Relaxed surfaces of Hf5N4 (R-3m)

Miller indices refer to the conventional cell with roughly a = 3.2 Å, c = 39.3 Å. A slab's termination, or an adsorbate's site, needn't be the most stable one. Unless it was free, the lattice is the bulk crystal's, which may come from another functional.

A (1 0 -1 10) slab with H added as an adsorbate (1 H, 40 Hf and 32 N atoms), relaxed in r2SCAN with the first 36 atoms held:
73
Lattice="6.3809 0 0 0 16.0337 0 0 0 21.8489" pbc="T T F"
N 0 13.027 6.103
N 3.19 13.027 6.103
N 0 6.54 6.238
N 3.19 6.54 6.238
N 0 0.173 6.251
N 3.19 0.173 6.251
N 0 3.32 6.262
N 3.19 3.32 6.262
Hf 1.595 11.467 6.319
Hf 4.786 11.467 6.319
Hf 1.595 1.739 6.394
Hf 4.786 1.739 6.394
Hf 1.595 4.954 6.401
Hf 4.786 4.954 6.401
Hf 1.595 8.108 6.407
Hf 4.786 8.108 6.407
Hf 1.595 14.535 6.357
Hf 4.786 14.535 6.357
N 1.595 1.698 8.458
N 4.786 1.698 8.458
N 1.595 4.934 8.461
N 4.786 4.934 8.461
N 1.595 8.135 8.539
N 4.786 8.135 8.539
Hf 0 9.819 8.543
Hf 3.19 9.819 8.543
Hf 0 12.915 8.519
Hf 3.19 12.915 8.519
N 1.595 14.582 8.462
N 4.786 14.582 8.462
Hf 0 0.063 8.632
Hf 3.19 0.063 8.632
Hf 0 3.332 8.644
Hf 3.19 3.332 8.644
Hf 0 6.574 8.584
Hf 3.19 6.574 8.584
Hf 1.574 4.949 10.716
Hf 4.807 4.949 10.716
Hf 1.577 8.166 10.732
Hf 4.804 8.166 10.732
N 0 0.134 10.81
N 3.19 0.135 10.811
Hf 1.596 1.699 10.758
Hf 4.785 1.699 10.759
Hf 1.597 11.369 10.818
Hf 4.784 11.369 10.818
Hf 1.595 14.476 10.804
Hf 4.786 14.476 10.804
N 0 3.334 10.898
N 3.19 3.345 10.894
N 0 6.55 10.88
N 3.191 6.552 10.901
N 0 9.7 10.893
N 3.191 9.691 10.888
Hf 0 0.154 12.938
Hf 3.19 0.152 12.94
Hf 3.19 3.302 12.946
Hf 0 3.307 12.958
N 1.603 4.936 13.049
N 4.778 4.935 13.049
Hf 3.19 6.521 12.972
Hf 0 9.755 12.997
Hf 3.191 9.753 12.981
Hf 0 12.825 13.013
Hf 3.191 12.822 13.016
N 1.595 1.716 13.104
N 4.786 1.716 13.104
N 1.607 8.092 13.063
N 4.775 8.091 13.063
Hf 0 6.521 13.217
N 1.594 11.264 13.232
N 4.787 11.264 13.232
H 0 6.492 15.113

A (1 0 -1 10) slab with H added as an adsorbate (1 H, 40 Hf and 32 N atoms), relaxed in r2SCAN with the first 36 atoms held:
73
Lattice="6.3809 0 0 0 16.0337 0 0 0 21.8489" pbc="T T F"
N 0 13.027 6.103
N 3.19 13.027 6.103
N 0 6.54 6.238
N 3.19 6.54 6.238
N 0 0.173 6.251
N 3.19 0.173 6.251
N 0 3.32 6.262
N 3.19 3.32 6.262
Hf 1.595 11.467 6.319
Hf 4.786 11.467 6.319
Hf 1.595 1.739 6.394
Hf 4.786 1.739 6.394
Hf 1.595 4.954 6.401
Hf 4.786 4.954 6.401
Hf 1.595 8.108 6.407
Hf 4.786 8.108 6.407
Hf 1.595 14.535 6.357
Hf 4.786 14.535 6.357
N 1.595 1.698 8.458
N 4.786 1.698 8.458
N 1.595 4.934 8.461
N 4.786 4.934 8.461
N 1.595 8.135 8.539
N 4.786 8.135 8.539
Hf 0 9.819 8.543
Hf 3.19 9.819 8.543
Hf 0 12.915 8.519
Hf 3.19 12.915 8.519
N 1.595 14.582 8.462
N 4.786 14.582 8.462
Hf 0 0.063 8.632
Hf 3.19 0.063 8.632
Hf 0 3.332 8.644
Hf 3.19 3.332 8.644
Hf 0 6.574 8.584
Hf 3.19 6.574 8.584
Hf 1.595 4.931 10.705
Hf 4.786 4.933 10.706
Hf 1.595 8.197 10.719
Hf 4.786 8.201 10.719
N 0.007 0.122 10.812
N 3.184 0.122 10.812
Hf 1.595 1.696 10.763
Hf 4.786 1.685 10.767
Hf 1.595 11.373 10.827
Hf 4.786 11.381 10.829
Hf 1.595 14.471 10.79
Hf 4.786 14.478 10.807
N 3.193 3.332 10.885
N 6.378 3.332 10.885
N 0 6.564 10.895
N 3.19 6.564 10.895
N 3.192 9.715 10.89
N 6.38 9.715 10.89
Hf 3.199 0.166 12.938
Hf 6.372 0.166 12.938
Hf 0 3.303 12.946
Hf 3.191 3.303 12.946
H 1.595 14.653 12.912
Hf 0 6.521 12.958
Hf 3.191 6.521 12.958
Hf 0.002 9.76 12.995
Hf 3.188 9.76 12.995
Hf 3.198 12.827 13.036
Hf 6.374 12.827 13.036
N 1.595 1.713 13.12
N 4.786 1.721 13.128
N 1.595 4.94 13.083
N 4.786 4.941 13.084
N 1.595 8.091 13.099
N 4.786 8.091 13.099
N 1.595 11.272 13.248
N 4.786 11.272 13.244

A (1 0 -1 10) slab with N added as an adsorbate (40 Hf and 33 N atoms), relaxed in r2SCAN with the first 36 atoms held:
73
Lattice="6.3809 0 0 0 16.0337 0 0 0 21.8489" pbc="T T F"
N 0 13.027 6.103
N 3.19 13.027 6.103
N 0 6.54 6.238
N 3.19 6.54 6.238
N 0 0.173 6.251
N 3.19 0.173 6.251
N 0 3.32 6.262
N 3.19 3.32 6.262
Hf 1.595 11.467 6.319
Hf 4.786 11.467 6.319
Hf 1.595 1.739 6.394
Hf 4.786 1.739 6.394
Hf 1.595 4.954 6.401
Hf 4.786 4.954 6.401
Hf 1.595 8.108 6.407
Hf 4.786 8.108 6.407
Hf 1.595 14.535 6.357
Hf 4.786 14.535 6.357
N 1.595 1.698 8.458
N 4.786 1.698 8.458
N 1.595 4.934 8.461
N 4.786 4.934 8.461
N 1.595 8.135 8.539
N 4.786 8.135 8.539
Hf 0 9.819 8.543
Hf 3.19 9.819 8.543
Hf 0 12.915 8.519
Hf 3.19 12.915 8.519
N 1.595 14.582 8.462
N 4.786 14.582 8.462
Hf 0 0.063 8.632
Hf 3.19 0.063 8.632
Hf 0 3.332 8.644
Hf 3.19 3.332 8.644
Hf 0 6.574 8.584
Hf 3.19 6.574 8.584
Hf 1.595 4.924 10.711
Hf 4.786 4.918 10.712
Hf 1.595 8.212 10.721
Hf 4.786 8.205 10.72
N 0 0.128 10.842
N 3.19 0.128 10.842
Hf 1.595 1.699 10.752
Hf 4.786 1.686 10.759
Hf 1.595 11.379 10.819
Hf 4.786 11.378 10.826
Hf 1.595 14.483 10.784
Hf 4.786 14.473 10.784
N 3.195 3.316 10.901
N 6.376 3.316 10.901
N 0.001 6.562 10.886
N 3.189 6.562 10.886
N 3.193 9.718 10.885
N 6.379 9.718 10.885
Hf 0.051 0.092 12.955
Hf 3.139 0.092 12.955
Hf 3.2 3.311 12.957
Hf 6.372 3.311 12.957
Hf 0.001 6.524 12.952
Hf 3.189 6.524 12.952
Hf 3.201 9.782 12.99
Hf 6.37 9.781 12.99
Hf 0.043 12.881 13.022
Hf 3.147 12.881 13.022
N 1.595 1.696 13.086
N 4.786 1.717 13.098
N 1.595 4.938 13.082
N 4.786 4.935 13.097
N 1.595 8.102 13.096
N 4.786 8.106 13.095
N 1.595 11.295 13.218
N 4.786 11.287 13.248
N 1.595 14.556 13.215

A (1 0 -1 10) slab (25 Hf and 20 N atoms), relaxed in r2SCAN:
45
Lattice="3.1878 0 0 0 16.0248 0 0 0 24.1011" pbc="T T F"
N 0 3.321 7.42
N 0 13.028 7.395
N 0 0.17 7.508
N 0 6.539 7.459
Hf 1.594 1.774 7.639
Hf 1.594 8.098 7.63
Hf 1.594 11.46 7.608
Hf 1.594 14.544 7.626
Hf 1.594 4.927 7.658
Hf 0 9.753 9.747
N 1.594 14.582 9.727
Hf 0 0.099 9.841
N 1.594 1.717 9.777
Hf 0 3.345 9.767
N 1.594 4.95 9.835
Hf 0 6.562 9.773
N 1.594 8.097 9.845
Hf 0 12.919 9.796
N 0 6.533 12.046
Hf 1.594 8.167 12.033
N 0 9.693 12.043
Hf 1.594 14.537 12.018
N 0 0.162 12.058
Hf 1.594 1.688 12.068
N 0 3.321 12.055
Hf 1.594 4.927 12.051
Hf 1.594 11.342 12.084
N 1.594 1.758 14.256
Hf 0 3.293 14.328
N 1.594 4.905 14.266
Hf 0 6.509 14.334
N 1.594 8.138 14.325
Hf 0 9.756 14.26
Hf 0 12.96 14.305
Hf 0 0.102 14.354
N 1.594 11.297 14.374
Hf 1.594 4.928 16.443
Hf 1.594 1.757 16.471
Hf 1.594 8.08 16.462
Hf 1.594 11.336 16.475
Hf 1.594 14.419 16.493
N 0 3.316 16.642
N 0 9.684 16.593
N 0 6.534 16.681
N 0 12.852 16.706

A (1 0 -1 10) slab with Hf beyond the crystal's formula (46 Hf and 36 N atoms), relaxed in r2SCAN:
82
Lattice="3.1878 0 0 0 32.0497 0 0 0 24.1011" pbc="T T F"
N 0 0.268 7.437
N 0 3.407 7.374
N 0 29.168 7.37
N 0 6.6 7.469
N 0 12.921 7.526
Hf 1.594 1.862 7.583
Hf 1.594 4.995 7.643
N 0 16.058 7.648
Hf 1.594 30.69 7.569
Hf 1.594 8.149 7.668
Hf 1.594 11.408 7.709
Hf 1.594 27.661 7.671
Hf 1.594 14.43 7.798
Hf 1.594 17.528 7.756
Hf 0 25.609 9.636
N 1.594 1.784 9.729
Hf 0 3.397 9.727
N 1.594 20.937 9.716
N 1.594 24.048 9.718
N 1.594 30.72 9.672
Hf 0 0.191 9.773
N 1.594 4.986 9.832
Hf 0 6.582 9.787
Hf 0 9.735 9.843
N 1.594 17.713 9.833
Hf 0 19.425 9.816
Hf 0 29.041 9.766
N 1.594 8.095 9.894
N 1.594 14.514 9.913
Hf 0 22.496 9.894
Hf 0 12.864 9.964
Hf 0 16.064 10.011
N 0 25.718 11.844
Hf 1.594 27.351 11.923
Hf 1.594 30.635 11.942
N 0 0.227 11.972
Hf 1.594 1.733 12.021
N 0 3.348 12.029
N 0 22.562 12.032
Hf 1.594 24.19 12.028
Hf 1.594 4.927 12.051
N 0 6.507 12.072
Hf 1.594 8.121 12.08
N 0 9.628 12.13
Hf 1.594 17.714 12.073
N 0 19.342 12.069
Hf 1.594 20.952 12.051
Hf 1.594 11.269 12.159
Hf 1.594 14.553 12.178
N 0 16.186 12.257
Hf 0 25.84 14.09
Hf 0 29.04 14.137
N 1.594 1.76 14.207
Hf 0 19.408 14.207
N 1.594 27.391 14.189
Hf 0 0.12 14.259
Hf 0 3.273 14.314
N 1.594 4.869 14.27
Hf 0 9.664 14.329
Hf 0 12.864 14.335
Hf 0 22.48 14.285
N 1.594 24.191 14.268
Hf 0 6.457 14.374
N 1.594 8.071 14.373
N 1.594 11.184 14.429
N 1.594 17.856 14.383
N 1.594 20.967 14.385
Hf 0 16.295 14.465
Hf 1.594 24.376 16.345
Hf 1.594 27.474 16.303
Hf 1.594 1.705 16.433
Hf 1.594 14.243 16.43
Hf 1.594 30.496 16.392
Hf 1.594 4.859 16.458
Hf 1.594 7.992 16.518
Hf 1.594 11.214 16.533
N 0 25.846 16.453
N 0 3.255 16.632
N 0 28.983 16.575
N 0 6.448 16.727
N 0 9.586 16.664
N 0 12.737 16.731

A (1 0 -1 10) slab with Hf5N2 beyond the crystal's formula (50 Hf and 38 N atoms), relaxed in r2SCAN:
88
Lattice="6.3756 0 0 0 16.0248 0 0 0 24.1011" pbc="T T F"
N 0 3.342 7.386
N 3.188 6.552 7.433
N 0 13.025 7.406
N 3.188 13.023 7.404
N 0 0.165 7.509
N 3.188 0.168 7.492
N 0 6.554 7.479
Hf 1.549 1.744 7.614
Hf 4.826 1.744 7.614
Hf 1.551 4.991 7.621
Hf 4.824 4.991 7.621
Hf 1.608 8.12 7.644
Hf 4.767 8.12 7.644
Hf 1.595 11.468 7.619
Hf 4.781 11.468 7.619
Hf 1.602 14.555 7.629
Hf 4.774 14.555 7.629
Hf 0 3.347 9.729
Hf 3.188 3.346 9.737
N 1.591 14.599 9.729
N 4.785 14.599 9.729
Hf 0 0.13 9.826
Hf 3.188 0.12 9.819
N 1.592 1.722 9.787
N 4.784 1.722 9.787
N 1.585 4.96 9.832
N 4.791 4.96 9.832
Hf 0 6.56 9.782
Hf 3.188 6.554 9.761
Hf 0 9.774 9.77
Hf 3.188 9.763 9.762
Hf 0 12.919 9.804
Hf 3.188 12.918 9.814
N 1.589 8.102 9.858
N 4.786 8.102 9.858
N 0 0.164 12.04
N 3.188 0.171 12.038
N 0 3.327 12.04
N 3.188 3.33 12.037
Hf 1.595 8.162 12.049
Hf 4.781 8.162 12.049
Hf 1.6 14.539 12.025
Hf 4.776 14.539 12.025
Hf 1.593 1.693 12.052
Hf 4.783 1.693 12.052
Hf 1.594 4.927 12.051
Hf 4.782 4.927 12.051
N 0 6.525 12.064
N 3.188 6.528 12.061
N 0 9.684 12.063
N 3.188 9.69 12.061
Hf 1.588 11.34 12.076
Hf 4.787 11.34 12.076
N 1.598 1.753 14.243
N 4.777 1.753 14.243
Hf 0 0.092 14.34
Hf 3.188 0.081 14.331
Hf 0 3.301 14.34
Hf 3.188 3.294 14.319
N 1.603 4.895 14.269
N 4.772 4.895 14.269
N 1.596 8.132 14.314
N 4.779 8.132 14.314
Hf 0 9.734 14.283
Hf 3.188 9.724 14.275
Hf 0 12.961 14.287
Hf 3.188 12.961 14.297
Hf 0 6.508 14.364
Hf 3.188 6.507 14.372
N 1.597 11.281 14.372
N 4.779 11.281 14.372
Hf 1.58 1.734 16.457
Hf 4.796 1.734 16.457
Hf 1.637 4.863 16.48
Hf 4.739 4.863 16.48
Hf 1.638 8.11 16.487
Hf 4.737 8.11 16.487
Hf 1.586 11.325 16.472
Hf 4.79 11.325 16.472
Hf 1.593 14.412 16.482
Hf 4.783 14.412 16.482
N 3.188 3.3 16.622
N 0 9.687 16.609
N 3.188 9.689 16.593
N 0 3.303 16.668
N 3.188 6.512 16.715
N 0 12.856 16.697
N 3.188 12.855 16.696

A (1 0 -1 10) slab with Hf4N2 beyond the crystal's formula (54 Hf and 42 N atoms), relaxed in r2SCAN:
96
Lattice="3.1878 0 0 0 32.0497 0 0 0 26.3612" pbc="T T F"
N 0 3.365 7.428
N 0 12.899 7.398
N 0 29.148 7.414
N 0 0.239 7.509
N 0 6.558 7.468
Hf 1.594 1.816 7.645
Hf 1.594 8.107 7.646
Hf 1.594 11.38 7.638
Hf 1.594 30.665 7.641
Hf 1.594 4.96 7.655
Hf 1.594 14.368 7.685
Hf 1.594 27.645 7.682
N 1.594 24.026 9.746
Hf 0 25.63 9.667
N 1.594 30.68 9.749
N 1.594 1.748 9.765
Hf 0 3.374 9.798
N 1.594 4.969 9.787
Hf 0 6.566 9.8
N 1.594 8.098 9.822
Hf 0 9.755 9.803
Hf 0 12.933 9.819
N 1.594 14.614 9.797
Hf 0 16.186 9.81
N 1.594 20.891 9.783
Hf 0 28.998 9.816
Hf 0 0.144 9.862
N 1.594 17.792 9.868
Hf 0 22.477 9.884
Hf 0 19.334 9.962
N 0 22.552 11.948
N 0 25.706 11.91
Hf 1.594 4.919 11.986
Hf 1.594 8.165 12.004
Hf 1.594 11.326 12.031
N 0 16.158 12.03
N 0 19.324 12.042
Hf 1.594 24.197 12.016
Hf 1.594 27.331 11.981
Hf 1.594 30.587 12.032
N 0 0.186 12.066
Hf 1.594 1.715 12.056
N 0 3.339 12.095
N 0 6.524 12.102
N 0 9.677 12.116
Hf 1.594 14.544 12.06
Hf 1.594 17.657 12.191
Hf 1.594 20.955 12.167
N 1.594 1.763 14.245
Hf 0 22.534 14.194
Hf 0 25.833 14.17
Hf 0 0.113 14.331
N 1.594 4.916 14.26
N 1.594 8.101 14.267
Hf 0 9.725 14.306
N 1.594 11.254 14.296
Hf 0 12.903 14.329
Hf 0 19.293 14.345
N 1.594 24.166 14.319
N 1.594 27.331 14.331
Hf 0 28.945 14.301
Hf 0 3.275 14.357
Hf 0 6.521 14.376
Hf 0 16.159 14.381
N 1.594 20.937 14.413
N 1.594 17.783 14.451
Hf 1.594 24.156 16.399
N 0 3.342 16.539
Hf 1.594 11.296 16.499
Hf 1.594 14.491 16.545
Hf 1.594 21.013 16.477
N 0 25.697 16.493
Hf 1.594 30.556 16.542
Hf 1.594 1.685 16.559
Hf 1.594 4.874 16.561
N 0 6.471 16.574
Hf 1.594 8.066 16.563
N 0 9.692 16.596
N 0 12.81 16.612
N 0 19.464 16.615
N 0 22.598 16.579
Hf 1.594 27.304 16.551
N 0 28.875 16.564
Hf 1.594 17.86 16.695
Hf 0 0.06 18.723
Hf 0 3.333 18.715
Hf 0 6.48 18.706
Hf 0 9.624 18.716
Hf 0 12.825 18.72
Hf 0 15.844 18.679
Hf 0 29.121 18.676
N 1.594 4.882 18.893
N 1.594 8.075 18.933
N 1.594 11.201 18.852
N 1.594 14.342 18.948
N 1.594 30.591 18.963
